Relaxed surfaces of Co3S4 (Fd-3m)

Miller indices refer to the conventional cell with roughly a = 9.4 Å. A slab's termination, or an adsorbate's site, needn't be the most stable one. Unless it was free, the lattice is the bulk crystal's, which may come from another functional.

A (111) slab (24 Co and 32 S atoms, net moment 1.2 μB), relaxed in r2SCAN with the first 22 atoms held:
56
Lattice="6.6794 0 0 0 11.569 0 0 0 24.9273" pbc="T T F"
S 0.158 1.837 11.165
S 3.182 1.837 11.165
S 5.01 5.003 11.165
S 3.497 7.622 11.165
S 6.522 7.622 11.165
S 1.67 10.787 11.165
S 1.67 4.82 11.293
S 5.01 10.605 11.293
Co 0 0 12.464
Co 3.34 0 12.464
Co 1.67 2.892 12.464
Co 0 5.784 12.464
Co 3.34 5.784 12.464
Co 5.01 8.677 12.464
S 1.67 0.964 13.634
S 5.01 6.749 13.634
S 5.01 0.782 13.763
S 0.158 3.947 13.763
S 3.182 3.947 13.763
S 1.67 6.566 13.763
S 3.497 9.732 13.763
S 6.522 9.732 13.763
S 5.357 2.698 8.199
S 3.102 6.062 8.212
S 5.119 8.498 8.216
S 3.353 0.073 8.321
S 1.544 2.681 8.285
S 6.475 5.706 8.312
S 0.378 11.136 8.341
S 1.229 9.067 8.462
Co 4.639 4.625 8.731
Co 3.479 2.102 8.863
Co 3.154 8.183 8.892
Co 1.618 4.722 9.054
Co 5.052 10.498 9.087
Co 1.608 0.82 9.677
Co 5.139 6.809 9.684
Co 5.104 2.919 10.454
Co 1.615 8.683 10.594
Co 4.927 2.86 14.411
Co 1.764 8.649 14.472
Co 1.788 4.759 15.233
Co 4.945 10.749 15.255
Co 1.698 1.063 15.842
Co 4.931 6.84 15.876
Co 6.478 3.374 16.062
Co 0.14 9.458 16.064
Co 1.274 6.938 16.199
S 3.695 0.422 16.593
S 4.575 2.461 16.6
S 3.113 5.852 16.625
S 4.882 8.883 16.641
S 0 11.483 16.606
S 1.772 3.055 16.708
S 6.413 5.509 16.737
S 2.015 8.864 16.734

A (111) slab (24 Co and 32 S atoms), relaxed in r2SCAN with the first 22 atoms held:
56
Lattice="6.6794 0 0 0 11.569 0 0 0 24.9273" pbc="T T F"
S 0.158 1.837 11.165
S 3.182 1.837 11.165
S 5.01 5.003 11.165
S 3.497 7.622 11.165
S 6.522 7.622 11.165
S 1.67 10.787 11.165
S 1.67 4.82 11.293
S 5.01 10.605 11.293
Co 0 0 12.464
Co 3.34 0 12.464
Co 1.67 2.892 12.464
Co 0 5.784 12.464
Co 3.34 5.784 12.464
Co 5.01 8.677 12.464
S 1.67 0.964 13.634
S 5.01 6.749 13.634
S 5.01 0.782 13.763
S 0.158 3.947 13.763
S 3.182 3.947 13.763
S 1.67 6.566 13.763
S 3.497 9.732 13.763
S 6.522 9.732 13.763
S 5.359 2.703 8.193
S 3.086 6.06 8.189
S 5.118 8.515 8.225
S 3.34 0.083 8.319
S 1.54 2.686 8.286
S 6.462 5.72 8.308
S 1.238 9.101 8.344
S 0.358 11.148 8.335
Co 4.627 4.631 8.729
Co 3.48 2.11 8.859
Co 3.144 8.19 8.867
Co 1.603 4.729 9.051
Co 5.04 10.51 9.087
Co 1.605 0.818 9.675
Co 5.132 6.812 9.694
Co 5.103 2.919 10.451
Co 1.59 8.703 10.526
Co 4.931 2.865 14.402
Co 1.764 8.65 14.476
Co 1.792 4.757 15.233
Co 4.944 10.749 15.252
Co 1.699 1.059 15.841
Co 4.941 6.841 15.876
Co 6.482 3.382 16.061
Co 0.139 9.457 16.069
Co 1.286 6.937 16.2
S 3.698 0.421 16.593
S 4.577 2.467 16.584
S 3.122 5.85 16.62
S 4.878 8.883 16.642
S 0.001 11.485 16.609
S 1.776 3.054 16.704
S 6.423 5.512 16.741
S 2.018 8.866 16.734

A (111) slab with F added as an adsorbate (24 Co, 1 F and 32 S atoms, net moment 0.3 μB), relaxed in r2SCAN with the first 31 atoms held:
57
Lattice="6.6794 0 0 0 11.569 0 0 0 24.9273" pbc="T T F"
S 5.359 2.703 6.943
S 3.086 6.06 6.939
S 1.54 2.686 7.036
S 5.118 8.515 6.975
S 3.34 0.083 7.069
S 6.462 5.72 7.058
S 1.238 9.101 7.094
S 0.358 11.148 7.085
Co 4.627 4.631 7.479
Co 3.48 2.11 7.609
Co 3.144 8.19 7.617
Co 1.603 4.729 7.801
Co 5.04 10.51 7.837
Co 1.605 0.818 8.425
Co 5.132 6.812 8.444
Co 5.103 2.919 9.201
Co 1.59 8.703 9.276
S 0.158 1.837 9.915
S 3.182 1.837 9.915
S 5.01 5.003 9.915
S 3.497 7.622 9.915
S 6.522 7.622 9.915
S 1.67 10.787 9.915
S 1.67 4.82 10.043
S 5.01 10.605 10.043
Co 0 0 11.214
Co 3.34 0 11.214
Co 1.67 2.892 11.214
Co 0 5.784 11.214
Co 3.34 5.784 11.214
Co 5.01 8.677 11.214
S 1.675 0.96 12.36
S 4.99 6.758 12.378
S 5.04 0.801 12.468
S 0.137 3.917 12.479
S 3.153 3.957 12.513
S 1.609 6.538 12.54
S 6.579 9.689 12.513
S 3.548 9.818 12.548
Co 4.968 2.892 13.21
Co 1.837 8.627 13.199
Co 1.628 4.706 13.966
Co 4.995 10.777 14.011
Co 1.748 0.962 14.555
Co 4.924 6.795 14.617
Co 0.196 9.453 14.772
Co 1.354 6.923 15.009
S 4.523 2.47 15.347
S 1.482 2.951 15.337
S 6.477 5.429 15.313
S 3.755 0.45 15.389
S 3.103 5.736 15.363
S 4.949 8.856 15.375
S 0.039 11.458 15.356
S 2.057 8.85 15.487
Co 6.306 3.369 16.385
F 6.067 3.435 18.113

A (111) slab (24 Co and 32 S atoms, net moment 1.2 μB), relaxed in r2SCAN with the first 31 atoms held:
56
Lattice="6.6794 0 0 0 11.569 0 0 0 24.9273" pbc="T T F"
S 5.359 2.703 6.943
S 3.086 6.06 6.939
S 1.54 2.686 7.036
S 5.118 8.515 6.975
S 3.34 0.083 7.069
S 6.462 5.72 7.058
S 1.238 9.101 7.094
S 0.358 11.148 7.085
Co 4.627 4.631 7.479
Co 3.48 2.11 7.609
Co 3.144 8.19 7.617
Co 1.603 4.729 7.801
Co 5.04 10.51 7.837
Co 1.605 0.818 8.425
Co 5.132 6.812 8.444
Co 5.103 2.919 9.201
Co 1.59 8.703 9.276
S 0.158 1.837 9.915
S 3.182 1.837 9.915
S 5.01 5.003 9.915
S 3.497 7.622 9.915
S 6.522 7.622 9.915
S 1.67 10.787 9.915
S 1.67 4.82 10.043
S 5.01 10.605 10.043
Co 0 0 11.214
Co 3.34 0 11.214
Co 1.67 2.892 11.214
Co 0 5.784 11.214
Co 3.34 5.784 11.214
Co 5.01 8.677 11.214
S 1.677 0.967 12.366
S 4.995 6.756 12.382
S 5.05 0.778 12.457
S 0.112 3.879 12.504
S 3.18 3.962 12.456
S 1.603 6.558 12.539
S 6.574 9.685 12.504
S 3.545 9.814 12.535
Co 4.895 2.848 13.117
Co 1.824 8.651 13.171
Co 1.783 4.682 13.979
Co 4.989 10.765 13.993
Co 1.734 1.026 14.572
Co 4.937 6.829 14.617
Co 6.466 3.39 14.774
Co 0.168 9.425 14.767
Co 1.304 6.892 14.876
S 3.745 0.427 15.322
S 4.563 2.484 15.281
S 3.114 5.818 15.331
S 0.05 11.447 15.342
S 2.037 8.803 15.425
S 4.909 8.878 15.374
S 1.716 2.999 15.469
S 6.44 5.52 15.483
